Relaxed structures from a DFT study of atomic O adsorbed on bare Cu(111)

They can include metastable forms and reference structures, such as a clean host or a free molecule. Learned potentials proposed many of the starting structures, and made any amorphous part.

A slab (Cu64O), relaxed in rev-vdW-DF2 with the first 32 atoms held:
65
Lattice="10.204 0 0 -5.102 8.8369 0 0 0 23.3059" pbc="T T F"
Cu 0 1.473 5.066
Cu 2.551 1.473 5.066
Cu 5.102 1.473 5.066
Cu 7.653 1.473 5.066
Cu -1.276 3.682 5.066
Cu 1.276 3.682 5.066
Cu 3.826 3.682 5.066
Cu 6.378 3.682 5.066
Cu -2.551 5.891 5.066
Cu 0 5.891 5.066
Cu 2.551 5.891 5.066
Cu 5.102 5.891 5.066
Cu -3.826 8.1 5.066
Cu -1.276 8.1 5.066
Cu 1.276 8.1 5.066
Cu 3.826 8.1 5.066
Cu 1.276 0.737 7.15
Cu 3.826 0.737 7.15
Cu 6.378 0.737 7.15
Cu 8.928 0.737 7.15
Cu 0 2.946 7.15
Cu 2.551 2.946 7.15
Cu 5.102 2.946 7.15
Cu 7.653 2.946 7.15
Cu -1.276 5.155 7.15
Cu 1.276 5.155 7.15
Cu 3.826 5.155 7.15
Cu 6.378 5.155 7.15
Cu -2.551 7.364 7.15
Cu 0 7.364 7.15
Cu 2.552 7.364 7.15
Cu 5.102 7.364 7.15
Cu 2.53 0.012 9.193
Cu 5.07 0.013 9.195
Cu 7.627 0.011 9.207
Cu 10.18 0.012 9.21
Cu 1.253 2.223 9.21
Cu 3.796 2.243 9.237
Cu 6.348 2.223 9.205
Cu 8.902 2.225 9.212
Cu -0.023 4.434 9.207
Cu 2.534 4.437 9.235
Cu 5.072 4.436 9.228
Cu 7.627 4.437 9.205
Cu -1.303 6.649 9.195
Cu 1.271 6.631 9.24
Cu 3.802 6.634 9.235
Cu 6.333 6.637 9.237
Cu 1.2 3.676 11.248
Cu 6.383 3.678 11.241
Cu 3.793 8.168 11.248
Cu -0.036 1.492 11.276
Cu 2.509 1.47 11.258
Cu 5.074 1.473 11.257
Cu 7.616 1.491 11.276
Cu -1.31 3.704 11.276
Cu -2.566 5.915 11.257
Cu -0.057 5.917 11.262
Cu -3.845 8.139 11.257
Cu -1.31 8.12 11.268
Cu 1.224 8.136 11.262
Cu 3.785 3.617 11.357
Cu 2.445 5.952 11.373
Cu 5.138 5.961 11.357
O 3.803 5.169 12.427

A slab (Cu64O), relaxed in vdW-DF2 with the first 32 atoms held:
65
Lattice="10.6168 0 0 -5.3084 9.1944 0 0 0 24.2489" pbc="T T F"
Cu 0 1.533 5.271
Cu 2.655 1.533 5.271
Cu 5.308 1.533 5.271
Cu 7.963 1.533 5.271
Cu -1.327 3.831 5.271
Cu 1.327 3.831 5.271
Cu 3.981 3.831 5.271
Cu 6.636 3.831 5.271
Cu -2.655 6.13 5.271
Cu 0 6.13 5.271
Cu 2.655 6.13 5.271
Cu 5.308 6.13 5.271
Cu -3.981 8.428 5.271
Cu -1.327 8.428 5.271
Cu 1.327 8.428 5.271
Cu 3.981 8.428 5.271
Cu 1.327 0.766 7.439
Cu 3.981 0.766 7.439
Cu 6.636 0.766 7.439
Cu 9.289 0.766 7.439
Cu 0 3.065 7.439
Cu 2.655 3.065 7.439
Cu 5.308 3.065 7.439
Cu 7.963 3.065 7.439
Cu -1.327 5.363 7.439
Cu 1.327 5.363 7.439
Cu 3.981 5.363 7.439
Cu 6.636 5.363 7.439
Cu -2.655 7.662 7.439
Cu 0 7.662 7.439
Cu 2.655 7.662 7.439
Cu 5.308 7.662 7.439
Cu 2.644 0.006 9.56
Cu 5.285 0.006 9.56
Cu 7.946 0.005 9.576
Cu 10.605 0.005 9.58
Cu 1.316 2.305 9.58
Cu 3.961 2.336 9.619
Cu 6.614 2.304 9.573
Cu 9.273 2.309 9.581
Cu -0.013 4.609 9.576
Cu 2.65 4.609 9.612
Cu 5.287 4.61 9.605
Cu 7.947 4.613 9.573
Cu -1.344 6.913 9.56
Cu 1.342 6.888 9.625
Cu 3.968 6.894 9.612
Cu 6.594 6.895 9.619
Cu -0.022 1.544 11.736
Cu 2.625 1.514 11.717
Cu 5.297 1.518 11.719
Cu 7.938 1.543 11.74
Cu -1.349 3.847 11.74
Cu 1.246 3.805 11.697
Cu 6.676 3.808 11.688
Cu -2.648 6.145 11.719
Cu -0.051 6.151 11.725
Cu -1.347 8.439 11.731
Cu -3.979 8.463 11.716
Cu 1.283 8.46 11.725
Cu 3.961 8.511 11.697
Cu 3.944 3.709 11.861
Cu 2.519 6.207 11.884
Cu 5.396 6.224 11.861
O 3.973 5.369 12.832

A slab (Cu64O), relaxed in RPBE with the first 32 atoms held:
65
Lattice="10.3882 0 0 -5.1941 8.9965 0 0 0 23.7268" pbc="T T F"
Cu 0 1.5 5.158
Cu 2.598 1.5 5.158
Cu 5.194 1.5 5.158
Cu 7.792 1.5 5.158
Cu -1.299 3.749 5.158
Cu 1.299 3.749 5.158
Cu 3.895 3.749 5.158
Cu 6.493 3.749 5.158
Cu -2.598 5.998 5.158
Cu 0 5.998 5.158
Cu 2.598 5.998 5.158
Cu 5.194 5.998 5.158
Cu -3.895 8.247 5.158
Cu -1.299 8.247 5.158
Cu 1.299 8.247 5.158
Cu 3.895 8.247 5.158
Cu 1.299 0.75 7.279
Cu 3.895 0.75 7.279
Cu 6.493 0.75 7.279
Cu 9.089 0.75 7.279
Cu 0 2.999 7.279
Cu 2.598 2.999 7.279
Cu 5.194 2.999 7.279
Cu 7.792 2.999 7.279
Cu -1.299 5.248 7.279
Cu 1.299 5.248 7.279
Cu 3.895 5.248 7.279
Cu 6.493 5.248 7.279
Cu -2.598 7.497 7.279
Cu 0 7.497 7.279
Cu 2.598 7.497 7.279
Cu 5.194 7.497 7.279
Cu 2.575 0.013 9.359
Cu 5.161 0.014 9.36
Cu 7.765 0.012 9.372
Cu 10.364 0.012 9.376
Cu 1.275 2.263 9.376
Cu 3.864 2.288 9.407
Cu 6.463 2.263 9.37
Cu 9.062 2.265 9.377
Cu -0.024 4.515 9.372
Cu 2.579 4.517 9.4
Cu 5.163 4.516 9.392
Cu 7.764 4.518 9.37
Cu 1.296 6.749 9.409
Cu -1.327 6.769 9.36
Cu 3.87 6.754 9.4
Cu 6.444 6.755 9.407
Cu 1.219 3.74 11.444
Cu 6.502 3.743 11.437
Cu 3.862 8.319 11.444
Cu -0.036 1.519 11.473
Cu 2.555 1.499 11.455
Cu 5.164 1.501 11.454
Cu 7.753 1.518 11.473
Cu -1.334 3.771 11.473
Cu -2.614 6.021 11.454
Cu -0.056 6.024 11.459
Cu -3.915 8.283 11.454
Cu -1.334 8.267 11.464
Cu 1.247 8.281 11.459
Cu 3.853 3.693 11.567
Cu 2.499 6.054 11.582
Cu 5.222 6.063 11.567
O 3.871 5.263 12.654
